Relaxed structures from a DFT study of an adlayer of NH2 on Si-terminated NbSi2(10-12)

They can include metastable forms and reference structures, such as a clean host or a free molecule. Learned potentials proposed many of the starting structures, and made any amorphous part.

A slab (H36N18Nb27Si60), relaxed in rev-vdW-DF2 with the first 45 atoms held:
141
Lattice="14.3393 0 0 -4.658 10.7008 0 0 0 25" pbc="T T F"
Si 10.837 1.617 6
Si 6.56 2.243 6.037
Si -0.275 5.184 6
Si 9.787 5.81 6.037
Si 2.952 8.751 6
Si -1.325 9.377 6.037
Si 13.782 0.504 6.487
Si 2.67 4.071 6.487
Si 5.897 7.638 6.487
Nb 8.364 0.541 6.881
Si 4.105 1.081 6.863
Nb 11.592 4.108 6.881
Si 7.332 4.648 6.863
Nb 0.479 7.674 6.881
Si 10.559 8.215 6.863
Nb 0.284 2.986 7.313
Nb 3.511 6.553 7.313
Nb 6.738 10.12 7.313
Nb 1.702 0.082 7.744
Nb 4.929 3.648 7.744
Nb 8.156 7.215 7.744
Si 9.119 3.031 7.763
Si -1.993 6.598 7.763
Si 1.234 10.165 7.763
Si 12.238 1.901 8.138
Si 1.126 5.468 8.138
Si 4.353 9.035 8.138
Si 6.803 2.023 8.588
Si 2.526 2.649 8.626
Si 10.03 5.59 8.588
Si 5.753 6.216 8.626
Si -1.082 9.157 8.588
Si 8.981 9.783 8.626
Si 9.748 0.911 9.076
Si -1.364 4.478 9.076
Si 1.863 8.045 9.076
Nb 4.331 0.947 9.47
Si 0.071 1.487 9.451
Nb 7.558 4.514 9.47
Si 3.298 5.054 9.451
Nb 10.785 8.081 9.47
Si 6.525 8.621 9.451
Nb 10.589 3.393 9.901
Nb -0.523 6.96 9.901
Nb 2.704 10.526 9.901
Nb 12.01 0.511 10.287
Si 5.078 3.41 10.324
Nb 0.892 4.04 10.321
Si 8.323 6.992 10.32
Si -2.8 10.552 10.34
Nb 4.104 7.676 10.353
Si 8.199 2.276 10.722
Si 11.397 5.897 10.749
Si 0.305 9.425 10.699
Si 5.88 5.961 11.078
Si 2.751 2.406 11.172
Si 12.821 3.075 11.238
Si 1.773 6.736 11.238
Si 9.194 9.511 11.195
Si 4.954 10.22 11.314
Si 5.736 1.283 11.768
Si 9.006 4.825 11.764
Si -2.207 8.406 11.751
Nb 6.789 8.478 11.897
Nb 0.242 1.388 12.023
Nb 3.534 4.975 11.981
Si -0.79 5.467 12.003
Si 10.443 1.858 12.158
Si 2.477 9.028 12.217
Nb 3.347 0.203 12.406
Nb 6.613 3.79 12.353
Nb 9.838 7.297 12.638
Si 1.405 3.832 12.841
Nb 0.056 7.986 12.846
Si 7.668 10.682 12.805
Nb 7.997 0.878 12.922
Nb 11.3 4.436 12.889
Si 7.436 6.313 12.964
Si 4.58 7.895 13.081
Si 4.273 2.822 13.179
Si -3.772 9.941 13.202
Si 1.365 5.938 13.682
Si 12.458 2.1 13.793
Si 8.664 3.187 13.788
N 4.305 6.204 13.793
N 1.126 2.421 13.965
H 5.201 5.754 14.025
H -0.605 4.192 14.126
Si -1.902 6.632 14.068
Si 0.465 10.228 14.086
H 1.946 1.861 14.224
H 10.176 0.408 14.321
N -1.463 3.714 14.442
N 8.335 6.628 14.505
H 3.699 6.178 14.625
N 9.268 0.11 14.717
N 6.432 0.595 14.71
N 7.157 3.824 14.692
N 10.976 7.5 14.659
N 3.563 0.194 14.776
H 0.524 2.605 14.773
N 10.027 3.857 14.795
H 5.974 1.465 15.019
N 4.245 2.906 15.028
N 0.622 8.715 15.04
N -4.012 10.097 15.015
H 8.747 5.921 15.12
H 7.976 7.405 15.059
H -3.252 8.435 15.078
Si 4.773 9.073 15.075
H 7.154 4.721 15.188
H -1.775 10.282 15.237
H 0.528 0.382 15.267
H 3.73 1.032 15.343
H 6.681 3.135 15.278
H 10.536 3.076 15.257
H 4.649 3.812 15.285
H 7.113 9.137 15.321
H 9.479 9.624 15.343
H 3.296 2.918 15.421
H -1.732 4.091 15.36
N 1.889 5.893 15.415
H 10.504 6.92 15.359
H 1.57 8.55 15.393
H 6.875 0.166 15.534
N 11.975 1.595 15.469
H 9.816 4.536 15.535
H 9.15 0.682 15.562
H 11.745 0.625 15.69
H 2.044 4.975 15.839
N -1.449 6.095 15.781
H -0.061 8.536 15.779
H -0.486 5.791 15.936
N 6.311 9.021 15.951
H 1.381 6.493 16.066
H 12.51 1.995 16.244
H 3.27 7.708 16.293
N 3.554 8.693 16.292
H -1.659 6.816 16.477
H 6.47 8.252 16.603
H 3.759 8.975 17.255

A slab (H36N18Nb27Si60), relaxed in rev-vdW-DF2 with the first 45 atoms held:
141
Lattice="14.3393 0 0 -4.658 10.7008 0 0 0 25" pbc="T T F"
Si 10.837 1.617 6
Si 6.56 2.243 6.037
Si -0.275 5.184 6
Si 9.787 5.81 6.037
Si 2.952 8.751 6
Si -1.325 9.377 6.037
Si 13.782 0.504 6.487
Si 2.67 4.071 6.487
Si 5.897 7.638 6.487
Nb 8.364 0.541 6.881
Si 4.105 1.081 6.863
Nb 11.592 4.108 6.881
Si 7.332 4.648 6.863
Nb 0.479 7.674 6.881
Si 10.559 8.215 6.863
Nb 0.284 2.986 7.313
Nb 3.511 6.553 7.313
Nb 6.738 10.12 7.313
Nb 1.702 0.082 7.744
Nb 4.929 3.648 7.744
Nb 8.156 7.215 7.744
Si 9.119 3.031 7.763
Si -1.993 6.598 7.763
Si 1.234 10.165 7.763
Si 12.238 1.901 8.138
Si 1.126 5.468 8.138
Si 4.353 9.035 8.138
Si 6.803 2.023 8.588
Si 2.526 2.649 8.626
Si 10.03 5.59 8.588
Si 5.753 6.216 8.626
Si -1.082 9.157 8.588
Si 8.981 9.783 8.626
Si 9.748 0.911 9.076
Si -1.364 4.478 9.076
Si 1.863 8.045 9.076
Nb 4.331 0.947 9.47
Si 0.071 1.487 9.451
Nb 7.558 4.514 9.47
Si 3.298 5.054 9.451
Nb 10.785 8.081 9.47
Si 6.525 8.621 9.451
Nb 10.589 3.393 9.901
Nb -0.523 6.96 9.901
Nb 2.704 10.526 9.901
Si 5.078 3.442 10.311
Si 8.287 6.999 10.304
Nb 4.123 7.615 10.313
Nb 11.993 0.54 10.372
Nb 0.895 4.075 10.389
Si -2.766 10.579 10.359
Si 8.203 2.3 10.684
Si 11.458 5.832 10.705
Si 0.317 9.429 10.684
Si 9.181 9.592 11.15
Si 2.756 2.392 11.189
Si 6.007 6.018 11.196
Si 4.976 10.282 11.218
Si 12.83 3.096 11.338
Si 1.707 6.626 11.317
Si -2.115 8.45 11.621
Si 5.679 1.352 11.802
Si 8.964 4.89 11.754
Nb 0.357 1.336 11.974
Nb 3.579 4.929 11.96
Nb 6.75 8.554 11.995
Si 2.467 9.023 12.064
Si 10.304 1.974 12.229
Si -0.79 5.524 12.184
Nb 9.879 7.356 12.239
Nb 6.593 3.805 12.348
Nb 3.327 0.152 12.566
Nb 7.972 0.892 12.832
Si 4.576 7.447 12.83
Si 12.515 0.493 12.945
Nb 0.114 8.044 12.868
Si 1.416 4.003 12.974
Nb 11.208 4.534 12.96
Si 4.212 2.788 13.213
Si 7.593 6.459 13.202
Si -3.864 9.759 13.272
Si 4.529 9.546 13.718
Si 1.085 10.361 13.653
N 0.996 2.479 13.891
N 4.258 6.039 13.928
N 7.418 9.691 13.869
Si 8.269 3.085 14.124
Si 11.756 2.213 14.215
Si 0.812 5.843 14.188
H 2.458 7.765 14.25
H 1.783 1.962 14.312
H -0.983 4.085 14.333
H 5.07 5.514 14.266
Si -2.938 6.94 14.252
H 8.268 9.307 14.314
H 0.242 2.554 14.577
N 1.576 7.401 14.634
N -1.379 7.856 14.624
H 6.733 9.812 14.626
N 3.018 0.222 14.655
N 6.747 3.897 14.673
N 9.594 4.141 14.731
H 3.55 6.139 14.659
N 12.505 3.726 14.775
H -1.581 8.849 14.85
H 9.178 5.062 14.934
N 4.115 2.913 15.001
N 7.501 6.529 15.043
N 10.049 9.801 15.01
N 8.168 1.588 15.115
H 5.986 3.352 15.118
H 6.965 4.752 15.206
H -2.5 10.693 15.167
H 3.78 0.382 15.319
H 3.696 3.798 15.296
H 8.093 7.315 15.334
H 6.562 6.733 15.409
N 1.141 10.415 15.446
H 3.651 2.151 15.495
H -0.963 7.406 15.454
H 1.38 7.864 15.525
N 4.914 9.421 15.47
H -4.599 10.644 15.499
H 9.037 1.426 15.636
H 9.97 3.78 15.617
H 12.294 4.222 15.644
H 10.211 8.999 15.63
H 7.348 1.536 15.724
N 11.054 1.699 15.778
H 10.919 0.685 15.853
N 0.181 5.591 15.866
H 5.043 8.495 15.885
H 2.063 10.389 15.88
N 10.856 6.913 15.972
H 0.494 9.828 15.976
H -0.066 4.636 16.122
H 4.374 10.01 16.105
H 10.015 6.402 16.242
H 11.587 2.005 16.596
H 0.838 5.928 16.575
H -2.793 6.857 16.724

A slab (H42N21Nb27Si60), relaxed in rev-vdW-DF2 with the first 45 atoms held:
150
Lattice="14.3393 0 0 -4.658 10.7008 0 0 0 25" pbc="T T F"
Si 10.837 1.617 6
Si 6.56 2.243 6.037
Si -0.275 5.184 6
Si 9.787 5.81 6.037
Si 2.952 8.751 6
Si -1.325 9.377 6.037
Si 13.782 0.504 6.487
Si 2.67 4.071 6.487
Si 5.897 7.638 6.487
Nb 8.364 0.541 6.881
Si 4.105 1.081 6.863
Nb 11.592 4.108 6.881
Si 7.332 4.648 6.863
Nb 0.479 7.674 6.881
Si 10.559 8.215 6.863
Nb 0.284 2.986 7.313
Nb 3.511 6.553 7.313
Nb 6.738 10.12 7.313
Nb 1.702 0.082 7.744
Nb 4.929 3.648 7.744
Nb 8.156 7.215 7.744
Si 9.119 3.031 7.763
Si -1.993 6.598 7.763
Si 1.234 10.165 7.763
Si 12.238 1.901 8.138
Si 1.126 5.468 8.138
Si 4.353 9.035 8.138
Si 6.803 2.023 8.588
Si 2.526 2.649 8.626
Si 10.03 5.59 8.588
Si 5.753 6.216 8.626
Si -1.082 9.157 8.588
Si 8.981 9.783 8.626
Si 9.748 0.911 9.076
Si -1.364 4.478 9.076
Si 1.863 8.045 9.076
Nb 4.331 0.947 9.47
Si 0.071 1.487 9.451
Nb 7.558 4.514 9.47
Si 3.298 5.054 9.451
Nb 10.785 8.081 9.47
Si 6.525 8.621 9.451
Nb 10.589 3.393 9.901
Nb -0.523 6.96 9.901
Nb 2.704 10.526 9.901
Nb 12.017 0.477 10.402
Si 5.109 3.419 10.366
Nb 0.904 4.044 10.402
Si 8.336 6.986 10.366
Nb 4.131 7.611 10.402
Si -2.776 10.553 10.366
Si 8.222 2.297 10.674
Si 11.45 5.864 10.674
Si 0.337 9.431 10.674
Si 2.847 2.386 11.135
Si 6.074 5.953 11.135
Si 9.301 9.52 11.135
Si 12.813 3.042 11.321
Si 1.701 6.609 11.321
Si 4.928 10.176 11.321
Si 5.659 1.319 11.638
Si 8.886 4.886 11.637
Si -2.226 8.453 11.638
Si 10.373 1.877 11.955
Si -0.739 5.444 11.955
Si 2.488 9.011 11.955
Nb 0.266 1.34 12.087
Nb 3.493 4.907 12.087
Nb 6.72 8.474 12.087
Nb 3.394 0.117 12.498
Nb 6.621 3.683 12.498
Nb 9.849 7.251 12.498
Nb 7.928 1.011 12.827
Nb 11.155 4.578 12.827
Nb 0.042 8.145 12.827
Si 12.436 0.015 12.954
Si 1.324 3.582 12.954
Si 4.552 7.148 12.954
Si 9.168 3.141 13.583
Si -1.944 6.708 13.583
Si 1.283 10.275 13.583
N 1.258 0.15 13.827
Si 3.223 2.37 13.826
N 4.486 3.717 13.827
Si 6.451 5.937 13.825
N 7.713 7.284 13.828
Si 9.677 9.504 13.826
H 5.384 3.246 14.127
H 8.611 6.813 14.128
H -2.501 10.38 14.127
Si 13.336 2.245 14.247
Si 2.224 5.812 14.247
Si 5.451 9.379 14.247
N 6.727 2.241 14.376
N 9.955 5.808 14.376
N -1.157 9.375 14.377
N 11.927 1.057 14.511
H 11.018 1.534 14.458
N 0.815 4.624 14.511
H -0.094 5.101 14.459
N 4.041 8.191 14.51
H 3.133 8.668 14.456
H 1.101 0.773 14.628
H 4.328 4.34 14.628
H 7.555 7.907 14.627
N 9.05 0.11 14.661
H 5.864 1.766 14.684
N 12.277 3.677 14.661
H 9.092 5.333 14.686
N 1.166 7.244 14.66
H -2.02 8.9 14.686
H 9.537 0.846 15.181
H 7.131 2.673 15.212
H -1.575 4.413 15.181
H 10.36 6.24 15.212
H 1.652 7.98 15.181
H -0.753 9.808 15.212
H 11.535 3.335 15.287
H 0.423 6.902 15.287
H 3.65 10.469 15.287
H 11.973 0.508 15.379
N 9.424 3.006 15.396
H 0.862 4.075 15.379
N -1.687 6.573 15.396
H 4.086 7.642 15.379
N 1.539 10.14 15.396
N 2.824 2.304 15.61
N 6.052 5.869 15.61
N 9.28 9.436 15.61
N -0.167 1.934 15.788
N 3.061 5.502 15.787
N 6.288 9.068 15.787
H 6.468 0.301 15.874
H 0.85 2.096 15.901
H 9.695 3.868 15.874
H 4.078 5.663 15.901
H -1.414 7.435 15.874
H 7.305 9.23 15.901
H 8.743 2.525 15.989
H -2.368 6.093 15.99
H 0.857 9.659 15.989
H 3.314 1.553 16.104
H 3.012 3.194 16.092
H 6.543 5.119 16.104
H 6.239 6.759 16.092
H 9.772 8.686 16.103
H 9.467 10.326 16.093
H -0.663 2.121 16.661
H 2.565 5.689 16.661
H 5.792 9.254 16.661

A slab (H42N21Nb27Si60), relaxed in rev-vdW-DF2 with the first 45 atoms held:
150
Lattice="14.3393 0 0 -4.658 10.7008 0 0 0 25" pbc="T T F"
Si 10.837 1.617 6
Si 6.56 2.243 6.037
Si -0.275 5.184 6
Si 9.787 5.81 6.037
Si 2.952 8.751 6
Si -1.325 9.377 6.037
Si 13.782 0.504 6.487
Si 2.67 4.071 6.487
Si 5.897 7.638 6.487
Nb 8.364 0.541 6.881
Si 4.105 1.081 6.863
Nb 11.592 4.108 6.881
Si 7.332 4.648 6.863
Nb 0.479 7.674 6.881
Si 10.559 8.215 6.863
Nb 0.284 2.986 7.313
Nb 3.511 6.553 7.313
Nb 6.738 10.12 7.313
Nb 1.702 0.082 7.744
Nb 4.929 3.648 7.744
Nb 8.156 7.215 7.744
Si 9.119 3.031 7.763
Si -1.993 6.598 7.763
Si 1.234 10.165 7.763
Si 12.238 1.901 8.138
Si 1.126 5.468 8.138
Si 4.353 9.035 8.138
Si 6.803 2.023 8.588
Si 2.526 2.649 8.626
Si 10.03 5.59 8.588
Si 5.753 6.216 8.626
Si -1.082 9.157 8.588
Si 8.981 9.783 8.626
Si 9.748 0.911 9.076
Si -1.364 4.478 9.076
Si 1.863 8.045 9.076
Nb 4.331 0.947 9.47
Si 0.071 1.487 9.451
Nb 7.558 4.514 9.47
Si 3.298 5.054 9.451
Nb 10.785 8.081 9.47
Si 6.525 8.621 9.451
Nb 10.589 3.393 9.901
Nb -0.523 6.96 9.901
Nb 2.704 10.526 9.901
Nb 11.988 0.475 10.332
Si 5.101 3.418 10.356
Nb 0.909 4.055 10.401
Si 8.353 6.995 10.391
Nb 4.135 7.609 10.404
Si -2.796 10.568 10.375
Si 8.226 2.281 10.679
Si 11.442 5.87 10.666
Si 0.346 9.45 10.68
Si 2.835 2.363 11.139
Si 6.086 5.962 11.139
Si 9.258 9.539 11.207
Si 12.821 3.025 11.293
Si 1.738 6.609 11.261
Si 4.926 10.166 11.319
Si 5.665 1.307 11.618
Si 8.895 4.887 11.628
Si -2.207 8.475 11.674
Si -0.78 5.424 11.925
Si 10.42 1.821 12.001
Si 2.5 9.056 11.98
Nb 0.274 1.324 12.079
Nb 3.496 4.891 12.079
Nb 6.771 8.528 12.114
Nb 3.401 0.141 12.475
Nb 6.619 3.679 12.483
Nb 9.89 7.218 12.552
Nb 7.901 0.981 12.83
Nb 11.166 4.578 12.812
Nb 0.131 8.013 12.756
Si 12.416 0.17 12.935
Si 1.28 3.599 12.954
Si 4.567 7.148 12.956
Si 9.182 3.103 13.552
Si -1.899 6.741 13.618
Si 1.151 10.245 13.597
Si 3.151 2.37 13.772
N 4.482 3.688 13.791
Si 6.395 5.874 13.854
N 7.614 7.24 13.897
Si -3.649 10.386 13.914
H 5.346 3.141 14.056
H 8.522 6.801 14.167
Si 5.446 9.383 14.214
H -0.079 5.179 14.297
Si 2.232 5.823 14.254
N 9.928 5.76 14.346
N 9.926 8.779 14.265
H 8.909 8.966 14.261
N 6.734 2.225 14.375
H 3.124 8.681 14.421
N 0.804 4.675 14.453
N 4.031 8.203 14.508
N -1.99 9.996 14.537
N 12.316 3.634 14.554
H 4.37 4.282 14.621
H 9.058 5.279 14.625
H -1.716 9.005 14.554
N 9.062 0.109 14.662
H 5.892 1.735 14.714
Si -0.776 2.141 14.685
N 1.16 7.261 14.67
H 7.376 7.793 14.733
N 12.088 1.025 14.753
H 11.217 1.57 14.816
H -1.561 4.433 14.995
H 9.562 0.894 15.09
H 7.14 2.686 15.193
H 11.583 3.384 15.231
H 10.338 6.141 15.206
H 1.611 8.037 15.17
H 10.203 8.388 15.177
H 0.711 4.132 15.338
H 0.435 6.902 15.306
N 0.427 0.645 15.379
N 9.449 2.962 15.363
N -1.754 6.592 15.443
H 4.042 7.647 15.374
N 1.379 10.089 15.416
H -1.651 10.483 15.368
H 3.723 10.492 15.364
H 12.072 0.357 15.529
N 2.87 2.255 15.591
N 6.027 5.724 15.643
H 1.273 1.205 15.667
H 9.771 3.809 15.838
N 3.035 5.504 15.799
N 6.24 8.976 15.807
H 6.432 0.197 15.905
H 4.057 5.597 15.925
H 0.549 9.793 15.941
H 3.691 1.825 16.038
H 8.742 2.526 15.962
H 2.786 3.193 16.013
H -2.365 6.01 16.026
H -1.496 7.42 15.984
H 7.18 9.301 16.033
H 6.502 4.938 16.096
H 0.129 0.113 16.216
H 6.22 6.576 16.182
N -0.379 2.84 16.317
H 5.662 9.088 16.645
H 2.532 5.677 16.671
H -0.977 3.531 16.766
H 0.181 2.347 17.008

A slab (H42N21Nb27Si60), relaxed in rev-vdW-DF2 with the first 45 atoms held:
150
Lattice="14.3393 0 0 -4.658 10.7008 0 0 0 25" pbc="T T F"
Si 10.837 1.617 6
Si 6.56 2.243 6.037
Si -0.275 5.184 6
Si 9.787 5.81 6.037
Si 2.952 8.751 6
Si -1.325 9.377 6.037
Si 13.782 0.504 6.487
Si 2.67 4.071 6.487
Si 5.897 7.638 6.487
Nb 8.364 0.541 6.881
Si 4.105 1.081 6.863
Nb 11.592 4.108 6.881
Si 7.332 4.648 6.863
Nb 0.479 7.674 6.881
Si 10.559 8.215 6.863
Nb 0.284 2.986 7.313
Nb 3.511 6.553 7.313
Nb 6.738 10.12 7.313
Nb 1.702 0.082 7.744
Nb 4.929 3.648 7.744
Nb 8.156 7.215 7.744
Si 9.119 3.031 7.763
Si -1.993 6.598 7.763
Si 1.234 10.165 7.763
Si 12.238 1.901 8.138
Si 1.126 5.468 8.138
Si 4.353 9.035 8.138
Si 6.803 2.023 8.588
Si 2.526 2.649 8.626
Si 10.03 5.59 8.588
Si 5.753 6.216 8.626
Si -1.082 9.157 8.588
Si 8.981 9.783 8.626
Si 9.748 0.911 9.076
Si -1.364 4.478 9.076
Si 1.863 8.045 9.076
Nb 4.331 0.947 9.47
Si 0.071 1.487 9.451
Nb 7.558 4.514 9.47
Si 3.298 5.054 9.451
Nb 10.785 8.081 9.47
Si 6.525 8.621 9.451
Nb 10.589 3.393 9.901
Nb -0.523 6.96 9.901
Nb 2.704 10.526 9.901
Si 5.089 3.405 10.334
Nb 12.027 0.479 10.388
Nb 0.901 4.039 10.405
Si 8.345 6.969 10.36
Nb 4.116 7.637 10.372
Si -2.776 10.551 10.363
Si 8.233 2.343 10.723
Si 11.42 5.846 10.704
Si 0.335 9.434 10.669
Si 2.847 2.378 11.131
Si 6.061 5.985 11.088
Si 9.296 9.516 11.135
Si 12.804 3.025 11.331
Si 1.708 6.597 11.328
Si 4.958 10.201 11.261
Si 5.726 1.353 11.65
Si -2.212 8.447 11.637
Si 8.889 4.85 11.668
Si -0.751 5.414 11.942
Si 10.408 1.934 12.019
Si 2.429 9.038 11.974
Nb 0.273 1.331 12.085
Nb 3.536 4.876 12.119
Nb 6.711 8.471 12.085
Nb 6.588 3.836 12.421
Nb 3.42 0.102 12.493
Nb 9.849 7.262 12.492
Nb 8.012 0.908 12.798
Nb 0.055 8.177 12.841
Si 12.412 0.028 12.948
Si 1.344 3.571 12.948
Nb 11.105 4.534 12.893
Si 4.414 7.235 12.883
Si -1.924 6.68 13.566
Si 6.29 6.081 13.679
Si 1.269 10.426 13.672
N 1.253 0.138 13.827
Si 3.212 2.343 13.82
N 4.665 3.504 13.83
N 7.74 7.252 13.772
Si 9.672 9.499 13.804
H 5.401 2.747 13.864
Si 9.123 3.013 13.857
H 8.539 6.595 13.993
H -2.502 10.363 14.109
Si -0.955 2.221 14.262
Si 2.245 5.77 14.259
Si 5.45 9.338 14.252
H -0.081 5.112 14.38
N -1.171 9.357 14.384
N 7.538 3.667 14.547
N 0.812 4.614 14.481
N 10.014 5.825 14.456
N 3.994 8.187 14.492
H 3.107 8.704 14.496
H 1.103 0.744 14.643
N 12.018 1 14.569
H 7.708 7.829 14.619
N 9.055 0.06 14.668
N 12.325 3.65 14.669
H 4.726 4.025 14.712
N 1.191 7.23 14.652
H -2.035 8.876 14.683
H 11.123 1.474 14.775
H 9.223 5.38 14.941
H 7.128 2.894 15.093
H 9.583 0.772 15.176
H -1.511 4.396 15.156
H 7.596 4.474 15.187
H 10.466 6.393 15.175
H 1.674 7.949 15.197
H -0.769 9.779 15.227
H 0.438 6.884 15.265
H 4.057 7.582 15.322
H 3.658 10.438 15.309
H 12.232 0.393 15.371
H 11.651 3.285 15.354
H 0.807 4.073 15.357
N -1.646 6.559 15.377
N 5.891 6.031 15.473
N 1.511 10.184 15.485
N 2.844 2.302 15.599
N 9.785 2.652 15.605
N 9.263 9.433 15.594
N -0.088 1.955 15.793
N 3.045 5.423 15.801
N 6.261 9.011 15.802
H 0.933 2.101 15.904
H 4.058 5.63 15.861
H 6.084 6.948 15.912
H -1.377 7.422 15.854
H 7.278 9.181 15.897
H 6.348 0.355 15.99
H 2.993 3.222 16.042
H 10.016 3.553 16.046
H -2.305 6.057 15.977
H 3.401 1.599 16.097
H 6.331 5.311 16.053
H 9.706 8.644 16.074
H 0.862 9.627 16.055
H 9.514 10.296 16.096
H 9.043 2.276 16.211
H -0.586 2.088 16.676
H 2.567 5.69 16.665
H 5.778 9.311 16.652

A slab (H44N22Nb27Si60), relaxed in rev-vdW-DF2 with the first 45 atoms held:
153
Lattice="14.3393 0 0 -4.658 10.7008 0 0 0 25" pbc="T T F"
Si 10.837 1.617 6
Si 6.56 2.243 6.037
Si -0.275 5.184 6
Si 9.787 5.81 6.037
Si 2.952 8.751 6
Si -1.325 9.377 6.037
Si 13.782 0.504 6.487
Si 2.67 4.071 6.487
Si 5.897 7.638 6.487
Nb 8.364 0.541 6.881
Si 4.105 1.081 6.863
Nb 11.592 4.108 6.881
Si 7.332 4.648 6.863
Nb 0.479 7.674 6.881
Si 10.559 8.215 6.863
Nb 0.284 2.986 7.313
Nb 3.511 6.553 7.313
Nb 6.738 10.12 7.313
Nb 1.702 0.082 7.744
Nb 4.929 3.648 7.744
Nb 8.156 7.215 7.744
Si 9.119 3.031 7.763
Si -1.993 6.598 7.763
Si 1.234 10.165 7.763
Si 12.238 1.901 8.138
Si 1.126 5.468 8.138
Si 4.353 9.035 8.138
Si 6.803 2.023 8.588
Si 2.526 2.649 8.626
Si 10.03 5.59 8.588
Si 5.753 6.216 8.626
Si -1.082 9.157 8.588
Si 8.981 9.783 8.626
Si 9.748 0.911 9.076
Si -1.364 4.478 9.076
Si 1.863 8.045 9.076
Nb 4.331 0.947 9.47
Si 0.071 1.487 9.451
Nb 7.558 4.514 9.47
Si 3.298 5.054 9.451
Nb 10.785 8.081 9.47
Si 6.525 8.621 9.451
Nb 10.589 3.393 9.901
Nb -0.523 6.96 9.901
Nb 2.704 10.526 9.901
Nb 11.981 0.482 10.319
Si 5.117 3.405 10.346
Nb 4.101 7.627 10.252
Nb 0.88 4.07 10.373
Si 8.31 6.98 10.392
Si -2.795 10.569 10.383
Si 11.458 5.882 10.644
Si 8.216 2.289 10.707
Si 0.373 9.472 10.763
Si 2.783 2.378 11.196
Si 12.858 3.062 11.226
Si 5.956 5.985 11.24
Si 1.727 6.607 11.25
Si 4.969 10.208 11.207
Si 9.211 9.521 11.259
Si -2.098 8.482 11.618
Si 5.722 1.326 11.68
Si 8.936 4.884 11.663
Nb 3.526 4.853 12.009
Si -0.761 5.507 11.959
Nb 0.238 1.335 12.086
Si 10.396 1.9 12.094
Nb 6.644 8.45 12.062
Si 2.569 9.002 12.213
Nb 6.65 3.766 12.384
Nb 9.937 7.268 12.407
Nb 3.443 0.177 12.468
Si 4.317 7.32 12.721
Nb 11.239 4.494 12.801
Si 12.39 0.024 12.933
Nb 7.999 0.838 12.865
Nb 0.156 8.039 12.873
Si 1.523 3.495 13.046
Si -2.058 6.776 13.648
Si 12.825 2.439 13.838
Si 4.815 9.457 13.796
Si 4.548 3.238 13.867
Si 8.499 3.011 14.11
Si 2.807 6.076 14.064
Si -3.723 10.507 14.104
N 3.712 1.657 14.157
H -0.551 4.588 14.234
N 6.848 5.187 14.229
H 5.949 5.697 14.192
Si 8.22 6.402 14.172
N 7.128 7.767 14.224
N 10.04 8.746 14.265
N -2.024 9.998 14.344
H 10.321 1.024 14.44
N -1.475 4.175 14.37
H -1.86 8.986 14.388
H 6.044 1.296 14.507
H 2.741 1.855 14.454
N 1.172 6.732 14.479
H 7.541 8.661 14.548
N 9.517 0.408 14.582
N 10.043 3.836 14.602
N 6.624 0.472 14.722
H 0.603 5.907 14.699
H 9.114 8.817 14.692
N 7.719 10.322 14.7
N 1.364 3.592 14.823
H 6.293 7.668 14.812
H 4.104 1.165 14.981
H 10.641 8.295 14.974
Si 0.954 9.685 15.035
H 10.635 3.169 15.136
H 6.894 4.652 15.103
H 9.787 4.612 15.249
H 6.805 10.258 15.152
H -1.598 10.411 15.184
H 13.078 0.009 15.331
H 0.954 2.786 15.3
H -1.754 4.385 15.328
H 2.095 4.02 15.398
H 1.271 7.265 15.368
N 4.709 8.706 15.421
H 9.141 0.548 15.526
N -2.16 6.883 15.452
H 7.144 0.738 15.569
N 12.303 2.131 15.596
H 4.499 7.71 15.589
N 0.756 0.537 15.728
N 4.842 3.396 15.66
N 3.448 6.013 15.719
N 7.955 2.873 15.819
N 8.832 6.149 15.867
H -0.014 1.166 15.963
H 11.953 1.282 16.02
H 6.966 2.721 16.032
H 3.903 5.139 15.986
H 11.601 6.223 15.982
H -1.333 7.148 15.991
H 2.924 8.687 15.97
H 5.387 4.114 16.131
H 9.535 6.836 16.148
N 1.926 8.768 16.223
H 12.582 2.797 16.315
H 4.261 2.887 16.329
H 5.066 9.171 16.256
N -0.14 10.464 16.315
H 2.843 6.366 16.464
H 1.095 0.047 16.558
H 8.413 3.405 16.559
H 8.113 6.127 16.599
H -0.676 9.775 16.855
H 5.064 0.302 16.997
H 1.864 9.154 17.168
